Relaxed crystal structures

ReO3Br (Cm), relaxed in r2SCAN+rVV10:
{"group": "Cm", "cell": {"a": 5.45, "b": 5.724, "c": 6.546, "beta": 115.81}, "sites": [["Re", "2a", 0, 0, 0], ["O", "4b", 0.2091, 0.2323, 0.014], ["O", "2a", 0.76, 0, 0.7259], ["Br", "2a", 0.0885, 0, 0.4026]]}

PO2Br (Pc), relaxed in r2SCAN+rVV10:
{"group": "Pc", "cell": {"a": 5.793, "b": 6.115, "c": 4.536, "beta": 111.65}, "sites": [["P", "2a", 0.068, 0.1562, 0.699], ["Br", "2a", 0.4462, 0.2568, 0.8238], ["O", "2a", 0.881, 0.3167, 0.5326], ["O", "2a", 0.0465, 0.0756, 0.0233]]}

PO2Br (Cc), relaxed in r2SCAN+rVV10:
{"group": "Cc", "cell": {"a": 5.911, "b": 12.271, "c": 4.519, "beta": 91.31}, "sites": [["P", "4a", 0.0615, 0.078, 0.669], ["Br", "4a", 0.4064, 0.1269, 0.6261], ["O", "4a", 0.8915, 0.1584, 0.585], ["O", "4a", 0.0388, 0.0377, 0.0033]]}

VO2Br (Cm), relaxed in r2SCAN+rVV10:
{"group": "Cm", "cell": {"a": 5.148, "b": 5.076, "c": 5.536, "beta": 97.04}, "sites": [["V", "2a", 0, 0, 0], ["O", "4b", 0.7997, 0.2538, 0.9471], ["Br", "2a", 0.0845, 0, 0.4189]]}

Si2O3Br2 (I41), relaxed in r2SCAN+rVV10:
{"group": "I4_1", "cell": {"a": 9.446, "c": 6.305}, "sites": [["Si", "8b", 0.8651, 0.0889, 0.0695], ["Br", "8b", 0.7826, 0.9873, 0.3563], ["O", "8b", 0.9107, 0.2487, 0.1319], ["O", "4a", 0, 0, -0.0158]]}

Si2O3Br2 (R3), relaxed in r2SCAN+rVV10:
{"group": "R3", "cell": {"a": 12.793, "c": 6.081}, "sites": [["Si", "3a", 0, 0, 0.0615], ["Br", "3a", 0, 0, 0.4222], ["Si", "9b", 0.7415, 0.9557, 0.0434], ["Br", "9b", 0.6665, 0.8036, 0.2743], ["O", "9b", 0.8748, 0.9853, 0.97], ["O", "9b", 0.7478, 0.072, 0.1605]]}

MoO2Br2 (Cm), relaxed in r2SCAN+rVV10:
{"group": "Cm", "cell": {"a": 3.881, "b": 15.832, "c": 3.869, "beta": 89.53}, "sites": [["Mo", "2a", 0, 0, 0], ["O", "2a", 0.9512, 0, 0.4453], ["O", "2a", 0.4436, 0, -0.0468], ["Br", "4b", 0.9089, 0.1519, 0.9105]]}

PO2Br (P41), relaxed in r2SCAN+rVV10:
{"group": "P4_1", "cell": {"a": 5.954, "c": 8.099}, "sites": [["P", "4a", 0.2468, 0.063, 0.06], ["Br", "4a", 0.3055, -0.2369, 0.2027], ["O", "4a", 0.4335, 0.2192, 1.0552], ["O", "4a", 0.0149, 0.1628, 0.1315]]}

WO2Br2 (Fmm2), relaxed in r2SCAN+rVV10:
{"group": "Fmm2", "cell": {"a": 15.155, "b": 5.398, "c": 5.424}, "sites": [["W", "4a", 0, 0, 0], ["O", "8c", 0, 0.2496, 0.2125], ["Br", "8d", 0.1605, 0, 0.9362]]}

Si2O3Br2 (Ccc2), relaxed in r2SCAN+rVV10:
{"group": "Ccc2", "cell": {"a": 18.283, "b": 7.269, "c": 4.925}, "sites": [["Si", "8d", 0.3189, 0.1219, 0.308], ["O", "8d", 0.3154, 0.0616, -0.0071], ["O", "4c", 0.25, 0.25, 0.3791], ["Br", "8d", 0.4199, 0.2726, 0.3897]]}

Si2O3Br2 (Cmcm), relaxed in r2SCAN+rVV10:
{"group": "Cmcm", "cell": {"a": 15.075, "b": 8.5, "c": 5.257}, "sites": [["Si", "8g", 0.1067, 0.0907, 0.25], ["O", "4c", 0, 0.0915, 0.25], ["O", "8e", 0.1418, 0, 0], ["Br", "8g", 0.1559, 0.3316, 0.25]]}
